Relaxed structures: amorphous In17Se52S31

A learned potential made each cell by melting and quenching, and DFT then relaxed it at 0 K.

A cell of the glass, with its volume free (In16S30Se50), relaxed in r2SCAN+rVV10:
96
Lattice="13.8407 0 0 0 13.8407 0 0 0 13.8407" pbc="T T T"
Se 2.439 10.166 0.18
S 12.78 12.059 0.224
S 1.521 2.819 0.388
In 0.2 0.515 0.469
Se 8.807 3.619 0.684
Se 6.946 9.609 0.69
Se 4.018 0.339 0.932
S 13.122 8.133 0.925
Se 5.01 3.383 1.415
In 11.055 2.377 1.588
Se 5.966 5.58 1.673
S 2.203 5.934 1.726
Se 9.48 0.119 1.791
S 12.442 4.692 1.781
Se 5.842 12.953 1.798
In 0.384 10.276 1.911
In 11.017 7.199 2.013
Se 2.165 13.467 2.234
S 9.573 9.414 2.347
Se 3.36 7.64 2.504
Se 8.99 5.112 2.59
In 0.522 3.233 2.696
Se 5.776 9.982 2.748
S 12.911 1.194 2.84
Se 5.108 2.535 3.596
Se 12.547 11.312 3.628
Se 1.98 9.107 3.738
S 10.057 3.81 3.949
Se 6.619 8.016 3.874
Se 7.124 1.528 3.997
S 9.966 13.489 3.956
Se 9.935 9.833 4.417
S 8.605 12.066 4.393
Se 2.116 3.051 4.699
Se 11.027 7.296 4.724
S 6.955 4.823 5.113
Se 2.866 5.277 5.069
S 8.109 3.327 5.313
S 13.12 7.614 5.404
Se 7.867 8.911 5.564
Se 13.651 11.168 5.693
Se 3.148 12.033 5.735
S 4.816 10.575 5.872
S 4.334 0.077 5.999
Se 13.453 4.529 6.407
Se 13.615 13.402 6.437
Se 11.623 3.29 6.942
S 13.145 6.67 7.181
In 8.313 12.224 7.168
Se 9.299 0.834 7.403
Se 2.694 5.369 7.41
S 3.544 1.065 7.588
Se 10.474 10.818 7.602
Se 5.909 11.286 7.636
S 5.557 7.33 7.991
Se 2.563 9.124 7.971
In 11.513 13.285 7.984
S 2.146 11.17 8.115
S 9.403 6.177 8.21
Se 4.864 5.241 8.272
Se 0.645 2.02 8.742
Se 8.108 4.453 8.727
S 12.308 2.127 8.85
Se 4.43 8.557 9.398
Se 4.5 0.51 9.506
S 7.741 12.343 9.796
S 5.936 2.105 9.902
S 9.647 7.216 9.943
In 8.185 0.957 9.956
Se 9.563 3.338 10.224
S 1.586 5.322 10.328
Se 8.126 8.767 10.274
In 9.811 10.854 10.344
Se 12.195 9.467 10.584
S 11.534 12.958 10.561
Se 1.36 3.09 10.699
Se 12.071 5.431 11.561
Se 6.728 5.278 11.687
In 13.512 11.532 11.687
Se 3.166 5.637 11.814
Se 1.678 9.703 11.833
Se 5.392 11.426 11.803
Se 1.295 13.72 11.764
In 9.343 5.241 12.295
In 11.912 7.892 12.568
Se 8.36 0.97 12.728
S 5.526 9.398 12.885
In 3.18 12.404 12.876
S 9.413 11.181 12.971
S 12.048 1.789 13.112
In 10.677 13.373 13.091
In 13.479 4.185 13.308
Se 5.611 6.44 13.375
In 7.307 12.479 13.406
Se 1.592 6.506 13.511
S 9.674 7.41 13.638

A cell of the glass, with its volume free (In18S32Se54), relaxed in r2SCAN+rVV10:
104
Lattice="14.4427 0 0 0 14.4427 0 0 0 14.4427" pbc="T T T"
Se 6.796 2.306 0.312
S 2.251 5.038 0.326
S 10.499 12.403 0.535
In 0.267 3.498 0.773
Se 0.325 13.506 0.761
S 9.412 4.713 0.898
Se 12.392 2.26 0.963
Se 3.726 12.812 0.985
Se 4.819 9.385 1.681
Se 4.948 2.53 1.765
In 4.914 5.15 1.898
S 7.779 7.839 1.904
S 11.629 8.726 1.997
S 2.14 13.953 1.98
S 13.71 5.604 2.106
In 10.096 6.744 2.085
In 1.335 6.992 2.086
Se 13.604 11.942 2.127
Se 11.517 12.992 2.423
Se 3.467 11.04 2.529
Se 8.894 1.928 2.624
Se 6.574 13.653 2.561
Se 1.489 2.407 3.076
Se 12.636 1.616 3.158
S 8.6 14.266 3.185
Se 6.896 6.41 3.363
S 3.284 6.18 3.548
Se 0.676 9.059 3.621
In 4.958 8.11 4.049
Se 7.915 10.17 4.114
In 12.714 7.875 4.201
Se 12.524 3.673 4.319
Se 5.231 14.362 4.375
Se 7.883 2.989 4.51
Se 0.83 4.057 4.473
S 10.477 6.421 4.536
Se 0.56 14.194 5.228
In 9.497 8.55 5.462
Se 4.637 12.351 5.471
S 11.674 9.775 5.705
Se 8.114 11.885 5.763
In 1.61 8.099 5.907
Se 4.023 9.243 6.085
Se 2.213 1.168 6.195
Se 13.792 6.547 6.224
Se 8.929 1.882 6.251
S 12.287 2.706 6.344
S 1.202 3.03 6.538
Se 5.138 4.047 6.792
S 6.265 11.915 6.928
S 14.111 13.022 6.854
S 10.472 3.293 7.016
Se 7.446 8.035 7.016
Se 0.756 9.963 7.637
S 12.535 14.078 7.625
Se 4.619 6.107 7.725
In 12.857 8.802 7.734
Se 2.26 6.151 7.762
S 8.011 6.37 8.339
Se 6.042 2.807 8.622
S 5.093 0.863 8.711
Se 11.144 7.127 8.939
Se 12.228 5.021 9.235
S 13.877 2.422 9.433
In 1.902 8.368 9.38
Se 11.763 10.783 9.478
Se 13.057 0.33 9.633
Se 4.353 9.177 9.649
Se 8.993 0.897 9.659
S 1.977 12.435 9.678
S 1.878 0.01 9.779
Se 7.255 6.942 10.289
S 8.613 13.213 10.26
Se 3.807 0.793 10.562
S 10.566 1.677 10.94
Se 14.392 7.692 10.851
S 6.695 13.217 10.927
S 2.667 4.682 11.128
In 11.326 8.725 11.157
Se 8.478 8.951 11.25
In 0.913 2.811 11.411
Se 8.541 4.874 11.411
In 13.228 11.673 11.489
Se 1.399 11.517 11.605
In 11.56 4.762 11.718
Se 4.516 8.756 11.95
Se 5.881 2.246 12.571
In 1.16 6.185 12.605
Se 9.836 2.917 12.682
S 13.808 4.297 12.828
S 12.723 13.804 12.833
Se 4.386 10.906 12.879
S 6.65 13.458 12.96
Se 11.23 6.893 13.11
S 11.965 10.238 13.099
In 3.757 3.63 13.198
S 7.986 8.504 13.323
Se 1.883 1.632 13.494
S 10.781 13.787 13.516
In 7.954 5.969 13.786
Se 6.575 11.395 13.753
Se 5.324 5.959 13.921
Se 1.167 8.393 14.27
In 13.026 8.366 14.397

A cell of the glass, with its volume free (In16S30Se50), relaxed in r2SCAN+rVV10:
96
Lattice="13.9824 0 0 0 13.9824 0 0 0 13.9824" pbc="T T T"
Se 11.582 2.611 0.087
Se 11.962 9.565 0.265
Se 8.066 11.182 0.633
Se 3.21 3.711 0.657
Se 13.437 6.376 0.685
In 4.442 9.443 0.665
S 5.875 11.566 0.768
In 4.641 5.896 1.026
S 13.827 10.313 1.148
Se 10.681 0.922 1.383
S 3.17 13.727 1.409
S 6.186 7.904 1.646
In 1.255 8.355 1.907
In 4.712 1.752 1.962
S 11.745 6.198 2.123
Se 6.468 4.121 2.228
Se 8.78 4.673 2.184
Se 8.809 10.17 2.607
S 3.177 9.977 2.813
S 11.558 7.887 3.225
In 4.508 12.341 3.164
Se 6.445 0.163 3.402
Se 0.194 12.877 3.416
S 3.593 6.221 3.539
S 10.053 11.783 3.548
Se 11.397 1.353 3.582
Se 1.44 6.667 3.944
In 5.015 8.303 3.924
S 3.74 2.676 4.151
S 9.493 4.238 4.212
Se 1.458 0.445 4.471
S 9.557 2.204 4.464
Se 6.261 10.568 4.663
In 5.457 4.396 4.763
S 6.687 6.578 5.145
Se 12.782 7.692 5.09
S 9.22 12.295 5.321
S 12.436 4.295 5.415
Se 13.216 11.7 5.423
Se 3.138 12.975 5.408
In 5.167 0.982 5.614
S 6.92 2.801 6.084
S 11.772 6.071 6.211
Se 9.144 8.813 6.422
Se 0.201 3.457 6.459
S 3.793 8.672 6.486
Se 4.976 10.585 6.681
Se 10.149 10.882 6.786
S 13.904 12.871 7.05
Se 12.271 0.491 7.311
Se 3.571 4.262 7.327
In 5.668 7.184 7.304
Se 3.299 1.916 7.503
S 6.25 13.32 7.527
S 13.343 2.192 8.114
Se 7.574 8.785 8.213
S 9.029 5.253 8.288
Se 9.477 1.736 8.521
In 7.242 3.476 8.455
Se 13.972 8.965 8.714
Se 2.892 11.794 8.768
Se 5.071 5.223 8.952
Se 12.637 5.739 9.177
In 4.574 0.141 9.262
S 12.162 7.935 9.424
In 7.819 13.815 9.504
Se 8.601 6.905 9.608
Se 9.646 11.873 9.898
S 1.99 6.447 10.109
S 6.181 2.015 10.196
Se 1.499 8.633 10.48
In 4.426 10.74 10.633
Se 10.409 2.076 10.692
In 1.433 12.51 10.798
Se 5.555 8.439 10.903
Se 2.393 2.76 11.085
S 5.976 12.647 11.115
S 2.956 0.599 11.246
Se 13.024 4.906 11.263
Se 12.986 12.88 11.322
Se 7.775 9.234 11.475
S 1.338 5.399 11.64
Se 8.975 0.75 12.036
Se 9.867 12.56 12.149
Se 6.001 5.417 12.42
Se 9.481 5.991 12.384
In 4.638 3.109 12.45
Se 2.864 11.234 12.714
Se 12.574 7.748 12.906
S 7.937 4.542 13.062
In 4.499 13.401 13.228
Se 8.633 8.02 13.281
Se 13.641 13.523 13.529
S 6.018 1.392 13.666
Se 13.84 1.822 13.667
Se 2.816 7.594 13.806

A cell of the glass, with its volume free (In16S30Se50), relaxed in r2SCAN+rVV10:
96
Lattice="13.8509 0 0 0 13.8509 0 0 0 13.8509" pbc="T T T"
In 9.433 4.345 0.015
In 13.232 4.408 0.106
S 12.559 11.822 0.109
In 5.62 3.817 0.153
S 8.623 10.603 0.323
Se 11.168 13.497 0.631
S 2.086 8.472 0.726
Se 0.869 12.553 0.746
Se 4.561 12.889 0.666
S 6.739 13.315 0.705
Se 12.743 6.908 0.851
S 5.301 6.125 1.152
S 8.977 6.484 1.232
S 7.682 3.043 1.277
Se 3.948 9.394 1.43
Se 7.146 9.441 1.408
S 1.802 4.929 1.468
S 4.122 2.21 1.554
S 11.362 3.462 1.615
Se 11.876 10.208 1.644
S 0.348 0.482 1.872
In 11.197 5.723 2.835
In 0.833 7.004 2.755
In 7.517 5.162 2.927
Se 9.396 1.41 3.043
In 3.427 4.084 3.265
Se 0.691 9.487 3.827
S 0.16 13.811 3.846
Se 7.318 0.501 3.901
Se 11.001 8.309 3.93
Se 12.011 12.977 4.215
S 3.753 13.804 4.2
S 5.745 3.921 4.303
Se 3.281 6.758 4.305
S 6.93 7.346 4.342
S 9.489 4.727 4.519
Se 13.398 5.341 4.476
S 10.803 0.965 4.643
Se 5.642 10.247 4.631
Se 7.7 11.258 4.917
S 2.74 12.178 4.916
Se 1.896 2.962 5.077
In 9.148 7.095 5.39
Se 3.63 1.535 5.746
S 7.209 1.456 5.864
In 5.477 5.917 5.883
In 12.498 7.298 5.946
Se 0.58 9.149 6.144
Se 4.096 11.061 6.229
Se 10.698 10.694 6.446
S 8.661 9.889 6.503
In 2.448 7.092 6.748
S 12.827 1.275 6.934
Se 8.343 0.248 7.348
S 13.226 3.18 7.46
S 3.794 4.407 7.48
S 4.71 7.925 7.518
Se 10.478 7.128 7.62
Se 0.702 0.078 7.698
Se 7.257 4.725 7.732
Se 6.936 12.309 7.861
Se 0.523 6.658 8.426
Se 10.97 12.062 8.368
Se 9.995 3.25 8.837
Se 5.301 4.458 9.105
S 2.59 11.24 9.228
Se 12.201 3.411 9.468
S 7.732 7.959 9.679
Se 5.676 13.094 9.729
S 0.617 0.812 9.773
In 9.059 5.663 9.763
In 5.322 7.094 9.797
S 12.59 9.19 9.818
Se 2.695 1.519 9.954
Se 1.215 5.048 10.009
Se 10.842 10.5 10.12
Se 4.65 11.021 10.064
Se 1.2 11.617 10.91
Se 11.182 6.385 11.181
Se 0.283 9.531 11.388
Se 7.984 9.083 11.583
Se 8.883 13.304 11.599
Se 3.489 0.343 11.833
Se 7.493 4.998 11.924
Se 0.69 6.207 11.949
S 4.554 7.921 11.959
Se 3.893 4.095 12.08
S 11.26 4.393 12.111
Se 10.798 0.601 12.393
Se 7.199 0.613 12.728
Se 0.121 2.201 12.816
In 6.918 7.305 13.34
In 3.099 6.301 13.419
Se 4.292 10.841 13.415
In 2.566 2.249 13.451
Se 10.442 9.355 13.831

A cell of the glass, with its volume free (In18S32Se54), relaxed in r2SCAN+rVV10:
104
Lattice="14.3104 0 0 0 14.3104 0 0 0 14.3104" pbc="T T T"
Se 0.943 12.84 0.08
Se 11.979 11.422 0.538
S 9.391 4.71 0.676
Se 13.406 4.973 0.693
Se 14.229 10.89 0.831
Se 7.903 6.273 0.928
In 8.284 13.866 1.003
Se 12.503 2.888 1.422
S 4.519 4.793 1.414
S 3.535 11.305 1.434
In 4.399 2.343 1.983
Se 7.908 2.048 2.083
Se 5.594 8.545 2.098
S 2.589 0.583 2.264
Se 5.504 10.868 2.393
Se 2.188 6.609 2.482
Se 13.372 8.284 2.508
Se 12.752 6.114 2.741
Se 11.264 14.282 2.724
S 9.543 12.838 2.83
Se 13.997 2.076 3.006
S 1.245 8.373 3.247
Se 6.161 1.13 3.464
In 9.802 1.699 3.927
S 13.41 11.799 3.9
Se 3.536 13.807 3.955
S 1.704 5.2 4.238
Se 5.27 7.64 4.252
Se 6.766 4.551 4.366
Se 3.164 3.599 4.46
Se 8.578 9.96 4.484
Se 10.781 4.039 4.701
S 7.177 6.701 4.76
Se 10.794 9.525 4.792
Se 1.019 11.52 4.922
In 12.969 2.653 5.353
S 1.836 13.549 5.359
Se 11.816 11.605 5.458
Se 5.023 4.211 5.915
S 12.629 0.193 6.046
S 6.073 12.888 6.144
S 13.389 8.009 6.225
Se 5.642 10.727 6.198
Se 8.62 1.266 6.272
Se 7.668 9.762 6.746
In 9.236 3.884 6.842
S 12.299 6.429 6.851
Se 10.115 6.992 7.112
S 14.153 3.186 7.469
In 10.602 0.182 7.576
Se 4.427 1.171 8.017
Se 7.162 4.88 8.004
Se 14.274 9.038 7.987
In 14.064 0.698 8.113
S 10.042 12.073 8.082
Se 5.633 13.511 8.251
Se 2.587 5.225 8.352
S 4.453 8.054 8.828
Se 1.582 13.214 8.755
S 10.554 4.034 9.027
Se 12.252 9.648 9.042
In 6.273 2.726 9.121
S 11.765 11.836 9.175
S 4.343 5.999 9.324
S 11.988 0.618 9.621
In 10.165 6.63 9.732
Se 6.395 8.504 9.672
S 8.218 1.323 9.85
S 0.954 5.806 9.817
In 12.654 3.093 9.984
S 0.27 12.436 10.298
Se 0.812 2.247 10.438
Se 9.57 9.152 10.677
Se 7.442 12.126 10.751
S 12.375 6.519 10.988
Se 4.03 12.42 11.115
In 9.162 3.233 11.215
Se 4.302 0.636 11.447
Se 5.186 3.291 11.543
S 8.702 5.741 11.582
Se 1.622 4.979 11.737
Se 0.627 9.223 11.83
In 12.079 8.904 11.9
In 7.191 0.171 12.033
Se 5.922 8.493 12.023
In 1.806 11.631 12.255
Se 0.404 1.035 12.404
Se 11.464 3.003 12.436
In 9.413 11.797 12.403
Se 12.035 11.602 12.455
S 2.608 6.716 12.754
In 6.011 11.147 12.855
Se 6.988 2.723 12.964
In 8.556 8.197 12.994
In 11.042 5.567 13.101
S 9.537 14.241 13.189
S 1.131 7.861 13.528
Se 3.743 0.676 13.847
Se 1.856 2.205 13.814
S 3.738 10.304 13.989
Se 5.774 5.682 14.188
Se 11.023 7.996 14.165
S 8.208 10.467 14.186
S 6.071 13.394 14.218
